Relaxed surfaces of PtW4C4Ta4N3 (P-6m2)

Miller indices refer to the conventional cell with roughly a = 2.9 Å, c = 24.3 Å. A slab's termination, or an adsorbate's site, needn't be the most stable one. Unless it was free, the lattice is the bulk crystal's, which may come from another functional.

A (0001) slab with Pt beyond the crystal's formula (C4N3Pt2Ta4W4), relaxed in PBEsol:
17
Lattice="2.9136 0 0 -1.4568 2.5233 0 0 0 39.2317" pbc="T T F"
Pt 0 1.682 7.575
W 0 0 9.644
C 0 1.682 11.01
W 0 0 12.449
C 0 1.682 13.821
Ta 0 0 15.294
N 0 1.682 16.765
Ta 0 0 18.18
N 0 1.682 19.616
Ta 0 0 21.052
N 0 1.682 22.467
Ta 0 0 23.938
C 0 1.682 25.411
W 0 0 26.783
C 0 1.682 28.221
W 0 0 29.587
Pt 0 1.682 31.657

A (0001) slab with N3Ta4 beyond the crystal's formula (C4N6PtTa8W4), relaxed in PBEsol:
23
Lattice="2.9136 0 0 -1.4568 2.5233 0 0 0 47.8765" pbc="T T F"
Ta 0 0 7.465
N 0 1.682 8.919
Ta 0 0 10.332
N 0 1.682 11.765
Ta 0 0 13.211
N 0 1.682 14.627
Ta 0 0 16.097
C 0 1.682 17.574
W 0 0 18.944
C 0 1.682 20.384
W 0 0 21.745
Pt 0 1.682 23.938
W 0 0 26.132
C 0 1.682 27.492
W 0 0 28.932
C 0 1.682 30.303
Ta 0 0 31.78
N 0 1.682 33.25
Ta 0 0 34.666
N 0 1.682 36.112
Ta 0 0 37.544
N 0 1.682 38.958
Ta 0 0 40.411
